Relaxed structures from a DFT study of N on O's site in amorphous In-Ga-Zn oxide (In:Ga:Zn = 1:3:2)

They can include metastable forms and reference structures, such as a clean host or a free molecule. Learned potentials proposed many of the starting structures, and made any amorphous part.

A periodic cell (Ga36In12NO95Zn24, charge -1), relaxed in HSE06:
168
Lattice="12.9295 0 0 0 12.9295 0 0 0 12.9295" pbc="T T T"
O 10.423 4.692 0.043
Ga 4.039 6.58 0.034
Ga 1.092 7.903 0.031
O 1.8 11.475 0.145
O 6.807 1.94 0.469
O 2.062 2.049 0.555
Ga 3.857 1.975 0.64
O 0.322 6.367 0.685
O 5.419 7.598 0.689
In 8.57 3.333 0.836
O 4.689 10.502 0.767
O 4.249 0.189 0.947
O 5.912 5.07 0.913
In 11.21 6.329 0.989
Ga 7.135 6.469 1.186
O 3.146 5.657 1.362
Ga 10.974 9.851 1.435
O 1.549 8.793 1.609
O 0.268 0.64 1.742
Ga 1.346 10.641 1.734
O 7.244 12.189 1.708
O 10.343 12.495 1.671
O 8.342 5.026 2.019
Zn 1.297 5.321 2.04
O 10.722 8.062 2.019
Ga 6.893 1.071 2.074
O 4.291 2.986 2.132
Ga 4.579 4.786 2.124
O 12.435 10.816 2.071
Ga 1.294 2.062 2.239
O 9.257 10.039 2.165
O 8.447 1.959 2.5
In 4.986 11.706 2.507
Ga 8.877 11.758 2.517
O 7.381 7.698 2.55
O 0.617 3.655 2.695
Ga 11.918 12.695 2.674
O 2.677 11.422 2.813
O 11.177 5.338 2.89
Ga 9.051 8.353 3.071
Ga 2.186 8.053 3.235
O 5.665 0.727 3.435
Zn 5.628 7.625 3.506
O 3.933 8.448 3.455
Ga 9.331 5.043 3.551
O 5.142 5.65 3.597
O 11.225 1.234 3.749
O 2.299 1.381 3.706
Zn 4.102 2.036 3.825
O 1.512 6.425 3.754
Zn 11.991 3.676 3.867
Ga 9.432 1.581 4.037
Ga 1.881 12.538 4.041
O 9.456 6.805 4.215
O 5.444 10.736 4.249
O 9.057 12.474 4.172
O 0.053 12.407 4.305
Zn 11.483 6.584 4.414
O 1.607 9.365 4.391
O 9.941 3.52 4.46
O 8.912 9.37 4.673
In 3.607 9.947 4.961
Zn 6.999 9.887 5.119
In 5.838 4.632 5.175
O 7.877 4.921 5.209
Zn 6.306 1.205 5.331
O 6.426 7.988 5.303
Ga 12.132 0.763 5.439
O 8.135 1.784 5.384
O 5.012 2.772 5.356
O 12.523 5.182 5.408
Ga 1.366 5.76 5.496
O 2.779 11.916 5.533
O 12.479 2.631 5.629
Zn 8.008 6.914 5.551
O 11.64 8.07 5.657
Zn 0.363 9.062 5.73
Ga 9.45 11.789 5.864
Ga 8.536 3.407 6.142
O 2.346 4.341 6.116
Ga 10.019 8.867 6.079
O 10.588 0.264 6.338
O 7.729 11.244 6.364
O 3.813 8.869 6.694
O 10.483 10.506 6.713
O 0.608 0.57 6.79
In 1.345 2.578 6.79
Ga 11.694 3.984 6.753
O 1.174 7.169 6.759
O 5.189 5.59 6.852
Zn 5.25 7.625 6.862
Ga 1.538 11.911 6.921
O 8.981 7.706 7.043
O 5.921 0.539 7.147
O 0.515 10.425 7.083
Zn 3.94 4 7.248
O 10.005 3.116 7.279
O 10.863 5.492 7.42
O 7.264 3.519 7.568
Zn 4.026 0.488 7.688
O 3.094 2.216 7.827
In 12.245 6.932 7.762
Ga 7.042 12.1 7.795
Zn 9.979 1.261 7.855
Zn 2.466 8.212 7.873
O 0.048 3.584 8.127
O 2.772 12.065 8.273
Zn 6.44 5.158 8.409
O 6.369 7.716 8.437
In 11.818 10.371 8.436
Zn 6.405 2.065 8.537
O 8.512 12.928 8.527
Zn 9.628 4.646 8.587
Ga 8.21 7.606 8.676
N 11.568 8.408 8.968
O 6.064 11.135 9.029
O 4.826 4.145 9.095
O 8.215 5.83 9.306
O 3.329 6.983 9.282
O 4.764 0.934 9.55
O 2.319 9.407 9.499
O 10.714 1.021 9.638
Zn 6.344 9.246 9.687
Ga 0.41 4.31 9.818
O 12.803 6.043 9.843
Ga 2.089 11.218 9.774
O 0.286 11.558 9.802
Ga 3.661 5.327 9.933
O 10.585 11.04 9.948
O 8.272 8.833 10.009
Ga 9.532 12.481 10.025
In 3.171 2.224 10.092
O 2.25 4.123 10.061
In 12.666 0.78 10.236
Ga 5.066 12.144 10.174
O 7.15 1.894 10.295
O 10.014 4.002 10.362
Ga 3.363 8.35 10.543
Ga 12.032 7.651 10.593
O 1.71 0.93 10.745
Zn 8.768 2.556 10.869
O 12.663 3.037 11.011
O 3.512 11.551 10.959
O 4.995 9.029 11.061
In 9.029 5.661 11.384
Zn 11.973 10.84 11.429
O 4.529 5.557 11.521
Ga 6.162 1.41 11.734
O 10.58 7.151 11.695
O 0.068 8.761 11.742
O 8.876 12.667 11.708
Ga 11.122 3.461 11.802
O 5.911 12.529 11.754
O 4.59 2.497 11.911
O 7.743 4.08 11.946
In 9.07 8.809 11.916
Zn 5.835 4.255 12.057
O 12.158 12.791 12.053
O 2.75 7.664 12.159
O 9.948 2.19 12.513
O 7.357 9.841 12.574
O 10.611 10.023 12.603
Zn 7.488 11.725 12.621
O 8.125 7.01 12.666
Zn 10.411 0.275 12.809
Zn 1.014 0.4 12.81
Ga 5.674 9.202 12.803
Ga 3.611 11.707 12.806
